Relaxed crystal structures

YGaTe (P-3m1), relaxed in r2SCAN+rVV10:
{"group": "P-3m1", "cell": {"a": 4.239, "c": 10.977}, "sites": [["Y", "2c", 0, 0, 0.2972], ["Ga", "2d", "1/3", "2/3", 0.5096], ["Te", "2d", "1/3", "2/3", 0.1449]]}

YAlSiTe (P-3m1), relaxed in r2SCAN+rVV10:
{"group": "P-3m1", "cell": {"a": 4.203, "c": 13.577}, "sites": [["Y", "2c", 0, 0, 0.2425], ["Al", "2d", "1/3", "2/3", 0.5685], ["Si", "2d", "1/3", "2/3", 0.3804], ["Te", "2d", "1/3", "2/3", 0.8821]]}

YAlGeTe (P-3m1), relaxed in r2SCAN+rVV10:
{"group": "P-3m1", "cell": {"a": 4.224, "c": 13.695}, "sites": [["Y", "2c", 0, 0, 0.24], ["Al", "2d", "1/3", "2/3", 0.5676], ["Ge", "2d", "1/3", "2/3", 0.3782], ["Te", "2d", "1/3", "2/3", 0.8821]]}

ScAlSiTe (P-3m1), relaxed in r2SCAN+rVV10:
{"group": "P-3m1", "cell": {"a": 4.086, "c": 13.047}, "sites": [["Sc", "2c", 0, 0, 0.2434], ["Al", "2d", "1/3", "2/3", 0.5695], ["Si", "2d", "1/3", "2/3", 0.3727], ["Te", "2d", "1/3", "2/3", 0.8771]]}

LaAlGeTe (P-3m1), relaxed in r2SCAN+rVV10:
{"group": "P-3m1", "cell": {"a": 4.355, "c": 14.179}, "sites": [["La", "2c", 0, 0, 0.2384], ["Al", "2d", "1/3", "2/3", 0.5667], ["Ge", "2d", "1/3", "2/3", 0.3836], ["Te", "2d", "1/3", "2/3", 0.8869]]}

LaZnSbTe (P-3m1), relaxed in r2SCAN+rVV10:
{"group": "P-3m1", "cell": {"a": 4.541, "c": 14.366}, "sites": [["La", "2c", 0, 0, 0.2292], ["Zn", "2d", "1/3", "2/3", 0.5715], ["Sb", "2d", "1/3", "2/3", 0.379], ["Te", "2d", "1/3", "2/3", 0.8854]]}

CaLaAlGeTe2 (R-3m), relaxed in r2SCAN+rVV10:
{"group": "R-3m", "cell": {"a": 4.385, "c": 65.289}, "sites": [["Ca", "6c", 0, 0, 0.0532], ["La", "6c", 0, 0, 0.4482], ["Al", "6c", 0, 0, 0.3191], ["Ge", "6c", 0, 0, 0.3587], ["Te", "6c", 0, 0, 0.2517], ["Te", "6c", 0, 0, 0.1416]]}

CaLaAlSiTe2 (R-3m), relaxed in r2SCAN+rVV10:
{"group": "R-3m", "cell": {"a": 4.368, "c": 65.266}, "sites": [["Ca", "6c", 0, 0, 0.0529], ["La", "6c", 0, 0, 0.4481], ["Al", "6c", 0, 0, 0.3189], ["Si", "6c", 0, 0, 0.3581], ["Te", "6c", 0, 0, 0.2519], ["Te", "6c", 0, 0, 0.1417]]}

CaLaGaGeTe2 (R-3m), relaxed in r2SCAN:
{"group": "R-3m", "cell": {"a": 4.485, "c": 64.858}, "sites": [["Ca", "6c", 0, 0, 0.0517], ["La", "6c", 0, 0, 0.4466], ["Ga", "6c", 0, 0, 0.3175], ["Ge", "6c", 0, 0, 0.3567], ["Te", "6c", 0, 0, 0.2533], ["Te", "6c", 0, 0, 0.1393]]}

YAlGeTe (P-3m1), relaxed in r2SCAN:
{"group": "P-3m1", "cell": {"a": 4.242, "c": 13.957}, "sites": [["Y", "2c", 0, 0, 0.2434], ["Al", "2d", "1/3", "2/3", 0.5665], ["Ge", "2d", "1/3", "2/3", 0.3806], ["Te", "2d", "1/3", "2/3", 0.8758]]}

NdMgAlGeTe2 (R-3m), relaxed in r2SCAN:
{"group": "R-3m", "cell": {"a": 4.273, "c": 64.112}, "sites": [["Mg", "6c", 0, 0, 0.0522], ["Nd", "6c", 0, 0, 0.4456], ["Al", "6c", 0, 0, 0.3192], ["Ge", "6c", 0, 0, 0.3598], ["Te", "6c", 0, 0, 0.2552], ["Te", "6c", 0, 0, 0.1396]]}

CaYZnSbTe2 (R-3m), relaxed in r2SCAN:
{"group": "R-3m", "cell": {"a": 4.434, "c": 65.649}, "sites": [["Ca", "6c", 0, 0, 0.057], ["Y", "6c", 0, 0, 0.4491], ["Zn", "6c", 0, 0, 0.3184], ["Sb", "6c", 0, 0, 0.3608], ["Te", "6c", 0, 0, 0.248], ["Te", "6c", 0, 0, 0.1391]]}

CaYGaGeTe2 (R-3m), relaxed in r2SCAN+rVV10:
{"group": "R-3m", "cell": {"a": 4.29, "c": 64.027}, "sites": [["Ca", "6c", 0, 0, 0.0545], ["Y", "6c", 0, 0, 0.449], ["Ga", "6c", 0, 0, 0.3181], ["Ge", "6c", 0, 0, 0.3595], ["Te", "6c", 0, 0, 0.2491], ["Te", "6c", 0, 0, 0.1409]]}

SrY2Al2Ge2Te3 (R3m), relaxed in r2SCAN:
{"group": "R3m", "cell": {"a": 4.309, "c": 54.49}, "sites": [["Sr", "3a", 0, 0, 0.0688], ["Y", "3a", 0, 0, 0.9351], ["Y", "3a", 0, 0, 0.8109], ["Al", "3a", 0, 0, 0.6505], ["Al", "3a", 0, 0, 0.3514], ["Ge", "3a", 0, 0, 0.3038], ["Ge", "3a", 0, 0, 0.6983], ["Te", "3a", 0, 0, 0.5721], ["Te", "3a", 0, 0, 0.4408], ["Te", "3a", 0, 0, 0.1739]]}

SrY2Al2Ge2Te3 (R3m), relaxed in r2SCAN+rVV10:
{"group": "R3m", "cell": {"a": 4.287, "c": 53.624}, "sites": [["Sr", "3a", 0, 0, 0.0696], ["Y", "3a", 0, 0, 0.9344], ["Y", "3a", 0, 0, 0.8126], ["Al", "3a", 0, 0, 0.6503], ["Al", "3a", 0, 0, 0.3516], ["Ge", "3a", 0, 0, 0.3032], ["Ge", "3a", 0, 0, 0.6988], ["Te", "3a", 0, 0, 0.5707], ["Te", "3a", 0, 0, 0.4421], ["Te", "3a", 0, 0, 0.1762]]}

SrY2Al2Ge2Te3 (Cm), relaxed in r2SCAN+rVV10:
{"group": "Cm", "cell": {"a": 7.391, "b": 12.817, "c": 18.051, "beta": 89.94}, "sites": [["Al", "2a", 0.3333, 0, 0.052], ["Al", "4b", 0.3302, 0.3321, 0.052], ["Ge", "2a", 0.6684, 0, 0.095], ["Ge", "4b", 0.6626, 0.3355, 0.0954], ["Y", "4b", -0.002, 0.3333, 0.1877], ["Te", "2a", 0.3288, 0, 0.2857], ["Te", "4b", 0.3328, 0.3349, 0.2854], ["Sr", "2a", 0.6648, 0, 0.4023], ["Sr", "4b", 0.6646, 0.3333, 0.4019], ["Te", "2a", 0.0017, 0, 0.5187], ["Te", "4b", -0.0038, 0.3345, 0.5185], ["Y", "4b", 0.3306, 0.3336, 0.6163], ["Te", "2a", 0.6649, 0, 0.7154], ["Te", "4b", 0.6646, 0.3344, 0.7152], ["Y", "4b", -0.0012, 0.3337, 0.8142], ["Ge", "2a", 0.327, 0, 0.9061], ["Ge", "4b", 0.3339, 0.3352, 0.9066], ["Al", "2a", 0.663, 0, 0.9494], ["Al", "4b", 0.6662, 0.3321, 0.9498]]}
